Relaxed point defects in GeSi7C8 (P3m1)

Each is one defect in a periodic cell, named by the atoms that it adds and removes. Nearby atoms may have rearranged, and its site needn't be the most stable one. Unless it was free, the lattice is the bulk crystal's, which may come from another functional.

One interstitial Ge atom (C48Ge7Si42, charge +4), loosely relaxed in r2SCAN:
97
Lattice="0 0 10.1622 9.2794 5.3574 0 0 10.7149 0" pbc="T T T"
Ge 3.073 5.367 0.021
Ge 0.021 10.726 0.021
Ge 6.186 10.691 0.021
Ge 6.191 14.285 1.009
C 1.556 2.684 1.891
C 6.189 5.331 1.896
C 1.54 8.043 1.89
C 4.64 8.023 1.89
C 7.737 8.025 1.891
C 3.104 10.718 1.89
C 9.269 10.719 1.89
C 4.665 13.406 1.898
C 7.712 13.406 1.897
C 0.032 0.017 1.995
C 3.063 5.373 1.994
C 6.186 10.679 1.995
Si 0.043 7.118 2.545
Si 6.187 7.192 2.545
Si 3.049 12.474 2.545
Si 0.011 1.812 2.557
Si 1.516 4.459 2.556
Si 3.083 7.168 2.556
Si 1.575 9.817 2.556
Si 4.621 9.797 2.556
Si 7.751 9.799 2.556
Si 4.535 4.523 2.667
Si 7.838 4.525 2.667
Si 6.185 12.378 2.668
C 0.004 1.841 4.432
C 1.494 4.436 4.431
C 6.187 7.136 4.435
C 3.091 7.199 4.431
C 1.597 9.796 4.431
C 4.59 9.788 4.431
C 7.78 9.791 4.431
C 3.099 12.503 4.435
C 9.275 12.503 4.434
C 4.68 4.441 4.484
C 6.187 12.546 4.485
C 7.69 15.154 4.484
Si 1.538 2.687 5.073
Ge 3.066 5.371 5.113
Si 6.187 5.369 5.092
Si 1.557 8.045 5.072
Si 4.628 8.038 5.073
Si 7.748 8.039 5.073
Ge 0.027 10.729 5.114
Si 3.097 10.701 5.072
Ge 6.186 10.682 5.114
Si 9.276 10.701 5.071
Si 4.63 13.387 5.093
Si 7.744 13.386 5.092
C 1.54 2.675 6.968
C 0.005 5.351 6.966
C 6.186 5.372 6.992
C 1.555 8.034 6.967
C 4.638 8.042 6.968
C 7.737 8.043 6.968
C 3.088 10.708 6.967
C 4.627 13.385 6.993
C 7.747 13.385 6.992
C 0.001 0 7.091
C 3.091 5.357 7.09
C 6.186 10.711 7.09
Si 1.532 4.447 7.618
Si 4.65 4.457 7.58
Si 7.719 4.456 7.578
Si 0.038 7.12 7.566
Si 3.099 7.16 7.619
Si 6.187 7.186 7.566
Si 9.273 7.161 7.619
Si 1.559 9.806 7.619
Si 4.619 9.816 7.619
Si 7.752 9.817 7.619
Si 3.055 12.477 7.567
Si 6.186 12.512 7.579
C 1.508 4.417 9.511
C 4.697 4.432 9.522
C 0.09 7.092 9.48
C 3.115 7.196 9.511
C 6.188 7.244 9.48
C 9.261 7.197 9.511
C 1.584 9.777 9.51
C 4.58 9.809 9.511
C 7.789 9.813 9.511
C 3.006 12.449 9.481
C 6.188 12.566 9.523
C 7.673 15.143 9.524
Si 6.187 5.532 9.977
Si 4.491 13.307 9.975
Si 7.886 13.304 9.976
Si 1.51 2.678 10.156
Si 0.019 5.324 10.155
Si 1.587 8.036 10.156
Si 4.622 8.067 10.156
Si 7.754 8.07 10.156
Si 3.074 10.681 10.155

One interstitial Ge atom (C48Ge7Si42, charge +2), loosely relaxed in r2SCAN:
97
Lattice="0 0 10.1622 9.2794 5.3574 0 0 10.7149 0" pbc="T T T"
Ge 3.095 5.363 0.019
Si 6.176 5.357 0.005
Si 4.639 8.03 0.004
Ge 6.192 10.714 0.02
Si 9.274 10.717 0.004
Si 7.727 13.385 0.005
C 1.548 2.735 1.859
C 4.689 2.708 1.873
C 6.176 5.366 1.905
C 1.543 7.968 1.871
C 4.634 8.025 1.907
C 7.672 8.068 1.872
C 3.142 10.688 1.859
C 9.266 10.716 1.907
C 7.735 13.382 1.905
C 9.23 5.329 1.95
C 3.098 5.357 2.003
C 6.188 10.722 2.003
Si 3.174 1.834 2.401
Si 9.189 7.21 2.411
Si 1.558 9.711 2.409
Si 7.693 4.442 2.533
Si 1.53 4.483 2.542
Si 4.652 4.468 2.548
Si 3.099 7.145 2.549
Si 6.168 7.14 2.536
Si 4.647 9.799 2.542
Si 7.736 9.827 2.549
Si 6.195 12.511 2.549
Si 9.267 12.488 2.536
Ge 1.544 0.89 3.697
C 4.676 4.436 4.438
C 7.639 4.41 4.429
C 1.494 4.481 4.438
C 6.191 7.132 4.446
C 3.095 7.213 4.437
C 4.627 9.769 4.439
C 7.793 9.791 4.436
C 6.179 12.549 4.438
C 9.272 12.511 4.446
C 3.13 1.809 4.501
C 9.259 7.222 4.473
C 1.602 9.766 4.474
Si 4.687 2.707 5.121
Ge 3.101 5.377 5.104
Si 6.163 5.352 5.088
Si 1.545 7.992 5.114
Si 4.65 8.02 5.089
Si 7.693 8.058 5.114
Ge 6.207 10.712 5.104
Si 9.27 10.732 5.089
Si 7.717 13.376 5.089
Si 1.539 2.829 5.207
Ge 9.139 5.277 5.233
Si 3.219 10.633 5.208
C 1.548 2.695 7.041
C 4.647 2.684 7.004
C 6.184 5.36 6.983
C 1.545 8.028 6.999
C 4.645 8.032 6.983
C 7.724 8.04 6.999
C 3.107 10.709 7.041
C 9.278 10.722 6.983
C 7.733 13.391 6.984
C 3.094 5.362 7.078
C 9.266 5.351 7.144
C 6.19 10.714 7.078
Si 3.108 1.795 7.646
Si 4.649 4.468 7.641
Si 6.178 7.137 7.629
Si 3.102 7.154 7.639
Si 7.746 9.826 7.639
Si 6.193 12.508 7.641
Si 9.269 12.498 7.629
Si 7.686 4.438 7.663
Si 1.532 4.494 7.656
Si 9.263 7.171 7.658
Si 1.56 9.796 7.658
Si 4.657 9.796 7.656
C 3.099 1.79 9.54
C 4.683 4.445 9.518
C 7.657 4.421 9.527
C 1.494 4.459 9.52
C 6.182 7.137 9.527
C 3.1 7.198 9.516
C 9.271 7.206 9.532
C 1.595 9.785 9.533
C 4.609 9.779 9.521
C 7.782 9.801 9.516
C 6.191 12.55 9.518
C 9.272 12.5 9.527
Si 1.543 2.706 10.131
Si 4.665 2.694 10.139
Ge 9.258 5.346 10.138
Si 1.549 8.009 10.138
Si 7.71 8.053 10.139
Si 3.115 10.699 10.131

One interstitial Ge atom (C48Ge7Si42, charge +3, atomic moments summing to 0.6 μB), loosely relaxed in r2SCAN:
97
Lattice="0 0 10.1622 9.2794 5.3574 0 0 10.7149 0" pbc="T T T"
Ge 3.096 5.363 0.016
Si 6.176 5.358 0.004
Si 4.638 8.031 0.002
Ge 6.192 10.716 0.016
Si 9.274 10.717 0.002
Si 7.728 13.385 0.003
C 1.547 2.71 1.879
C 4.7 2.715 1.872
C 6.184 5.37 1.906
C 1.543 7.957 1.872
C 4.63 8.029 1.906
C 7.662 8.074 1.872
C 3.119 10.7 1.88
C 9.268 10.711 1.906
C 7.742 13.385 1.906
C 9.255 5.345 1.978
C 3.101 5.352 2
C 6.185 10.726 2
Si 3.196 1.847 2.374
Si 9.168 7.225 2.392
Si 1.56 9.686 2.391
Si 7.693 4.442 2.544
Si 1.532 4.485 2.548
Si 6.16 7.141 2.54
Si 4.649 9.8 2.548
Si 9.264 12.48 2.54
Si 4.658 4.476 2.55
Si 3.103 7.138 2.55
Si 7.733 9.835 2.55
Si 6.204 12.512 2.551
Ge 1.539 0.888 3.687
C 4.674 4.435 4.437
C 7.638 4.41 4.433
C 1.495 4.479 4.438
C 6.192 7.133 4.447
C 3.092 7.216 4.436
C 4.625 9.77 4.438
C 7.794 9.787 4.436
C 6.177 12.547 4.438
C 9.273 12.511 4.447
C 0.008 1.846 4.458
C 3.096 1.789 4.485
C 1.601 9.799 4.458
Si 4.682 2.704 5.109
Ge 3.099 5.378 5.108
Si 6.162 5.352 5.094
Si 1.543 7.997 5.106
Si 4.648 8.022 5.094
Si 7.697 8.054 5.107
Ge 6.207 10.71 5.108
Si 9.271 10.73 5.094
Si 7.716 13.375 5.094
Si 1.539 2.835 5.214
Ge 9.128 5.27 5.245
Si 3.224 10.63 5.215
C 1.547 2.693 7.043
C 4.639 2.679 6.992
C 6.183 5.358 6.987
C 1.544 8.037 6.991
C 4.645 8.032 6.986
C 7.732 8.035 6.991
C 3.105 10.709 7.043
C 9.278 10.722 6.986
C 7.731 13.392 6.987
C 3.093 5.362 7.079
C 9.268 5.351 7.149
C 6.19 10.713 7.079
Si 3.106 1.794 7.644
Si 4.647 4.467 7.639
Si 6.179 7.136 7.628
Si 3.102 7.155 7.637
Si 7.747 9.825 7.637
Si 6.191 12.507 7.639
Si 9.268 12.499 7.627
Si 7.685 4.438 7.667
Si 1.532 4.493 7.658
Si 9.264 7.17 7.66
Si 1.561 9.797 7.66
Si 4.657 9.795 7.658
C 3.099 1.79 9.542
C 4.684 4.444 9.517
C 7.665 4.426 9.538
C 1.495 4.455 9.528
C 6.182 7.138 9.527
C 3.099 7.199 9.516
C 9.272 7.206 9.538
C 1.596 9.785 9.538
C 4.605 9.783 9.528
C 7.783 9.8 9.516
C 9.273 12.5 9.527
C 6.19 12.551 9.517
Si 1.546 2.7 10.127
Si 4.668 2.696 10.132
Ge 9.266 5.35 10.138
Si 1.549 8.006 10.132
Si 7.707 8.054 10.132
Si 3.11 10.704 10.127

One interstitial Ge atom (C48Ge7Si42, charge +1, atomic moments summing to 0.6 μB), loosely relaxed in r2SCAN:
97
Lattice="0 0 10.1622 9.2794 5.3574 0 0 10.7149 0" pbc="T T T"
Ge 3.093 5.358 0.019
Si 6.175 5.353 0.013
Si 4.635 8.032 0.003
Ge 6.186 10.716 0.019
Si 9.273 10.713 0.003
Si 7.723 13.387 0.012
C 1.551 2.733 1.851
C 4.645 2.683 1.893
C 6.179 5.359 1.911
C 1.546 7.962 1.861
C 4.636 8.028 1.905
C 7.668 8.073 1.862
C 3.142 10.693 1.851
C 9.271 10.716 1.905
C 7.73 13.387 1.911
C 9.252 5.341 1.97
C 3.101 5.355 1.996
C 6.188 10.724 1.996
Si 9.217 7.254 2.43
Si 1.612 9.712 2.428
Si 3.095 1.788 2.473
Si 1.537 4.48 2.535
Si 4.647 4.452 2.548
Si 7.713 4.453 2.534
Si 3.103 7.14 2.549
Si 6.172 7.14 2.534
Si 4.647 9.807 2.535
Si 7.733 9.833 2.549
Si 6.178 12.515 2.548
Si 9.268 12.491 2.534
Ge 1.4 11.522 3.889
C 4.691 4.424 4.438
C 7.647 4.415 4.434
C 1.516 4.523 4.431
C 6.194 7.135 4.444
C 3.126 7.175 4.437
C 9.222 7.478 4.377
C 1.813 9.605 4.373
C 4.677 9.767 4.431
C 7.776 9.836 4.437
C 9.276 12.512 4.444
C 6.175 12.568 4.438
C 3.106 1.795 4.488
Si 4.675 2.7 5.122
Ge 3.129 5.369 5.106
Si 6.17 5.355 5.09
Si 1.574 7.956 5.104
Si 4.659 8.017 5.081
Si 7.676 8.101 5.104
Ge 6.214 10.742 5.106
Si 9.272 10.74 5.081
Si 7.722 13.382 5.09
Si 1.523 2.87 5.175
Si 3.249 10.599 5.175
Ge 9.127 5.274 5.281
C 1.539 2.696 7.017
C 4.644 2.682 7.004
C 6.18 5.358 6.989
C 1.546 8.018 6.994
C 4.643 8.03 6.98
C 7.716 8.046 6.995
C 3.104 10.701 7.017
C 9.275 10.722 6.98
C 7.73 13.389 6.989
C 3.097 5.355 7.081
C 6.186 10.72 7.081
C 9.254 5.344 7.176
Si 3.099 1.79 7.626
Si 1.529 4.489 7.649
Si 4.647 4.46 7.647
Si 3.102 7.149 7.636
Si 6.176 7.138 7.627
Si 4.652 9.796 7.648
Si 7.741 9.828 7.636
Si 6.186 12.511 7.647
Si 9.269 12.496 7.627
Si 7.678 4.434 7.674
Si 9.257 7.176 7.652
Si 1.563 9.788 7.651
C 3.091 1.785 9.52
C 4.684 4.437 9.525
C 7.657 4.421 9.535
C 1.491 4.453 9.513
C 6.176 7.135 9.525
C 3.099 7.194 9.512
C 9.268 7.207 9.527
C 1.595 9.782 9.526
C 4.602 9.781 9.512
C 7.778 9.803 9.512
C 9.267 12.496 9.525
C 6.184 12.554 9.525
Si 1.544 2.7 10.137
Si 1.547 8.007 10.139
Si 7.708 8.052 10.14
Si 3.11 10.703 10.137
Si 4.645 2.683 10.159
Ge 9.263 5.349 10.159
